Relaxed structures from a DFT study of the aqueous equilibrium [In(H2O)6]³⁺ + C7H6N2 ⇌ [In(C7H6N2)(H2O)5]³⁺ + H2O; ligand, in any protonation state: benzimidazole

They can include metastable forms and fragments. Learned potentials proposed many of the starting structures.

A dissolved species (7 C, 16 H, 1 In, 2 N and 5 O atoms, charge +3, singlet), relaxed in B3LYP-D4 in a continuum of water:
31
pbc="F F F"
In 1.558 -0.262 0.668
C -2.74 0.166 -0.084
C -3.805 0.454 -0.943
C -3.473 0.81 -2.249
C -2.129 0.874 -2.679
C -1.071 0.585 -1.82
C -1.395 0.228 -0.505
N -0.594 -0.114 0.586
C -1.412 -0.368 1.605
N -2.695 -0.213 1.249
H -4.84 0.402 -0.602
H -4.271 1.044 -2.957
H -1.915 1.158 -3.712
H -0.034 0.636 -2.154
H -1.097 -0.664 2.604
O 1.828 -1.266 -1.295
O 3.758 -0.465 0.815
O 1.66 0.597 2.714
O 1.91 1.764 -0.16
O 1.508 -2.24 1.682
H 0.795 -2.838 1.398
H 1.232 2.092 -0.777
H 1.089 -1.853 -1.539
H 4.22 -0.596 -0.032
H 1.904 1.538 2.752
H -3.493 -0.353 1.868
H 4.215 0.268 1.265
H 2.251 0.137 3.336
H 2.334 -2.751 1.617
H 2.766 1.884 -0.607
H 1.937 -0.654 -2.045

A dissolved species (7 C, 16 H, 1 In, 2 N and 5 O atoms, charge +3, singlet), relaxed in B3LYP-D4 in a continuum of water:
31
pbc="F F F"
In -1.545 0.193 0.587
C 2.779 0.163 -0.144
C 3.879 -0.13 -0.955
C 3.604 -0.701 -2.195
C 2.28 -0.967 -2.61
C 1.187 -0.674 -1.798
C 1.452 -0.1 -0.548
N 0.607 0.308 0.485
C 1.381 0.791 1.454
N 2.678 0.723 1.121
H 4.898 0.08 -0.627
H 4.431 -0.948 -2.865
H 2.109 -1.413 -3.592
H 0.166 -0.876 -2.124
H 1.024 1.192 2.401
O -1.764 2.23 1.443
O -1.895 1.11 -1.396
O -3.763 0.084 0.657
O -1.523 -0.513 2.695
O -1.62 -1.913 -0.112
H -4.179 0.643 1.338
H -1.51 -2.046 -1.07
H -2.241 2.866 0.882
H -2.695 0.802 -1.857
H -2.386 -0.809 3.035
H 3.449 1.034 1.71
H -1.167 1.042 -2.038
H -0.895 -1.233 2.887
H -4.135 -0.808 0.777
H -2.424 -2.402 0.138
H -2.182 2.273 2.321

A dissolved species (7 C, 16 H, 1 In, 2 N and 5 O atoms, charge +3, singlet), relaxed in B3LYP-D4 in a continuum of water:
31
pbc="F F F"
In -0.199 1.1 1.249
C 0.263 -0.98 -1.167
C -1.045 -1.45 -1.343
C -1.249 -2.412 -2.329
C -0.185 -2.898 -3.122
C 1.119 -2.437 -2.955
C 1.318 -1.471 -1.965
N 2.453 -0.803 -1.532
C 2.105 0.031 -0.542
N 0.801 -0.04 -0.286
H -1.869 -1.074 -0.734
H -2.256 -2.801 -2.495
H -0.391 -3.654 -3.884
H 1.946 -2.806 -3.564
H 2.812 0.676 -0.023
O 0.962 2.943 0.813
O -1.157 2.272 2.874
O -1.349 -0.627 2.046
O 1.389 0.654 2.741
O -1.804 1.854 -0.083
H 3.4 -0.915 -1.894
H 1.312 3.416 1.589
H 0.493 3.608 0.279
H -2.067 2.004 3.093
H -1.186 3.233 2.721
H -2.156 -0.86 1.553
H -1.617 -0.548 2.979
H 1.65 -0.283 2.789
H 1.183 0.924 3.653
H -2.64 2.068 0.367
H -2.037 1.274 -0.83

A dissolved species (7 C, 16 H, 1 In, 2 N and 5 O atoms, charge +3, singlet), relaxed in B3LYP-D4 in a continuum of water:
31
pbc="F F F"
In 1.559 -0.262 0.666
C -2.74 0.172 -0.076
C -3.807 0.464 -0.931
C -3.479 0.819 -2.237
C -2.136 0.876 -2.673
C -1.076 0.582 -1.819
C -1.396 0.228 -0.502
N -0.593 -0.114 0.588
C -1.408 -0.363 1.61
N -2.692 -0.205 1.258
H -4.841 0.417 -0.586
H -4.278 1.058 -2.942
H -1.924 1.159 -3.707
H -0.04 0.628 -2.156
H -1.091 -0.657 2.609
O 1.83 -1.269 -1.296
O 3.759 -0.453 0.833
O 1.654 0.594 2.715
O 1.911 1.764 -0.161
O 1.511 -2.243 1.672
H 0.817 -2.853 1.364
H 1.238 2.091 -0.784
H 1.1 -1.869 -1.533
H 4.209 -0.759 0.025
H 1.865 1.543 2.754
H -3.488 -0.341 1.88
H 4.227 0.352 1.117
H 2.269 0.154 3.327
H 2.346 -2.741 1.635
H 2.771 1.887 -0.601
H 1.923 -0.658 -2.049

A dissolved species (7 C, 18 H, 1 In, 2 N and 6 O atoms, charge +3, singlet), relaxed in B3LYP-D4 in a continuum of water:
34
pbc="F F F"
In 0.554 -1.3 -0.565
C -0.426 2.223 1.866
C -1.151 3.401 2.073
C -2.061 3.754 1.079
C -2.239 2.961 -0.077
C -1.514 1.789 -0.28
C -0.598 1.425 0.715
N 0.266 0.333 0.823
C 0.92 0.469 1.973
N 0.539 1.579 2.624
H -1.007 4.007 2.969
H -2.651 4.666 1.196
H -2.964 3.277 -0.83
H -1.648 1.177 -1.171
H 1.671 -0.221 2.351
O -1.683 -1.799 -0.182
O 0.822 -3.116 -1.802
O 2.702 -1.672 0.144
O -0.552 -0.642 -2.459
O 1.97 0.197 -1.673
O 0.451 -2.814 1.164
H 2.999 -2.596 0.187
H -2.288 -1.049 -0.312
H 0.97 -2.944 -2.749
H -1.294 -1.213 -2.723
H 2.311 -0.117 -2.528
H -0.45 -3.147 1.31
H 1.548 1.053 -1.862
H 0.906 1.882 3.525
H 0.003 -0.543 -3.251
H 1.543 -3.704 -1.516
H 3.368 -1.2 -0.384
H -2.036 -2.516 -0.736
H 1.019 -3.6 1.1

A dissolved species with 12 outer waters (7 C, 40 H, 1 In, 2 N and 17 O atoms, charge +3, singlet), relaxed in B3LYP-D4 in a continuum of water:
67
pbc="F F F"
In -0.531 0.237 0.111
C -4.781 1.426 0.345
C -6.129 1.192 0.062
C -6.421 0.045 -0.673
C -5.403 -0.834 -1.107
C -4.061 -0.598 -0.822
C -3.756 0.554 -0.084
N -2.54 1.071 0.361
C -2.817 2.19 1.021
N -4.137 2.44 1.037
H -6.909 1.876 0.401
H -7.461 -0.181 -0.92
H -5.678 -1.722 -1.681
H -3.276 -1.275 -1.158
H -2.081 2.835 1.497
O -0.854 -0.372 -1.973
O 1.547 -0.512 -0.036
O -0.033 0.62 2.253
O 0.213 2.259 -0.374
O -1.246 -1.778 0.682
H -1.008 -2.434 -0.022
H -0.298 2.719 -1.06
H -0.707 -1.348 -2.055
H 2.001 -0.286 -0.907
H 0.94 0.819 2.31
H -4.575 3.244 1.485
H 2.096 -0.099 0.689
H -0.136 -0.242 2.738
H -0.854 -2.055 1.55
H 1.183 2.336 -0.645
H -0.295 0.092 -2.659
O 2.701 2.547 -1.146
H 2.98 1.676 -1.499
H 3.268 2.733 -0.363
O 3.851 -0.829 3.934
H 3.965 -1.742 3.628
H 3.306 -0.908 4.734
O -0.492 -3.034 -1.578
H -0.876 -3.809 -2.015
H 0.467 -3.237 -1.408
O 3.84 -2.476 -2.87
H 3.645 -2.826 -3.754
H 4.79 -2.626 -2.744
O 2.076 -3.219 -0.797
H 1.96 -2.352 -0.357
H 2.714 -3.036 -1.521
O 2.786 0.027 -2.294
H 3.223 -0.81 -2.569
H 2.088 0.222 -2.963
O 4.117 2.937 1.201
H 3.964 3.781 1.656
H 5.083 2.839 1.168
O 2.644 0.739 2.043
H 3.114 0.201 2.726
H 3.207 1.519 1.836
O 1.141 3.5 -3.271
H 1.598 3.98 -3.978
H 1.812 3.373 -2.567
O -0.263 -1.919 3.176
H -0.897 -2.182 3.892
H 0.584 -2.337 3.393
O -2.108 -2.558 5.058
H -2.333 -3.503 5.081
H -1.842 -2.349 5.968
O 0.652 0.881 -3.776
H 0.465 0.717 -4.713
H 0.776 1.862 -3.678

A dissolved species with 12 outer waters (7 C, 42 H, 1 In, 2 N and 18 O atoms, charge +3, singlet), relaxed in B3LYP-D4 in a continuum of water:
70
pbc="F F F"
In 0.399 -0.222 -0.474
C -0.674 2.925 2.405
C -1.582 3.853 2.925
C -2.807 3.963 2.272
C -3.11 3.179 1.136
C -2.204 2.256 0.619
C -0.971 2.131 1.275
N 0.131 1.313 1.033
C 1.037 1.608 1.963
N 0.603 2.562 2.798
H -1.338 4.457 3.8
H -3.55 4.674 2.642
H -4.081 3.301 0.65
H -2.441 1.655 -0.256
H 2.012 1.135 2.046
O -1.782 -0.944 -0.252
O 0.623 -1.845 -1.89
O 2.512 -0.669 0.348
O -0.732 0.881 -2.145
O 1.838 1.254 -1.574
O 0.253 -1.833 1.296
H 2.705 -1.62 0.517
H -2.21 -0.765 0.63
H 1.317 -1.737 -2.595
H -1.654 0.599 -2.34
H 1.687 1.266 -2.551
H -0.437 -2.512 1.094
H 2.806 1.129 -1.457
H 1.137 2.945 3.602
H -0.239 0.881 -3.002
H 0.712 -2.764 -1.514
H 3.295 -0.297 -0.118
H -2.424 -0.646 -0.937
H 1.076 -2.362 1.402
O 2.541 -3.308 0.953
H 3.002 -3.89 1.575
H 2.032 -3.879 0.332
O -2.941 -0.656 2.159
H -2.178 -0.541 2.785
H -3.499 0.129 2.264
O 4.468 0.627 -1.053
H 5.07 1.235 -0.595
H 5.004 0.19 -1.734
O -3.47 -3.368 2.423
H -4.385 -3.605 2.209
H -3.438 -2.385 2.374
O -1.641 -3.654 0.397
H -2.311 -3.708 1.122
H -1.893 -2.851 -0.103
O -0.665 -0.615 3.611
H -0.692 -1.265 4.329
H -0.22 -1.074 2.862
O 1.981 3.64 4.999
H 2.833 4.054 4.789
H 2.188 2.996 5.695
O 0.726 -4.307 -0.81
H 0.726 -5.073 -1.404
H -0.148 -4.305 -0.354
O 2.381 -1.525 -3.898
H 2.36 -2.245 -4.549
H 3.315 -1.436 -3.646
O -3.31 -0.03 -2.321
H -3.601 -0.653 -3.006
H -4.039 0.599 -2.206
O 1.066 0.914 -4.143
H 1.21 1.488 -4.933
H 1.54 0.069 -4.291
O 1.458 2.513 -6.337
H 0.632 2.871 -6.701
H 1.994 3.297 -6.139
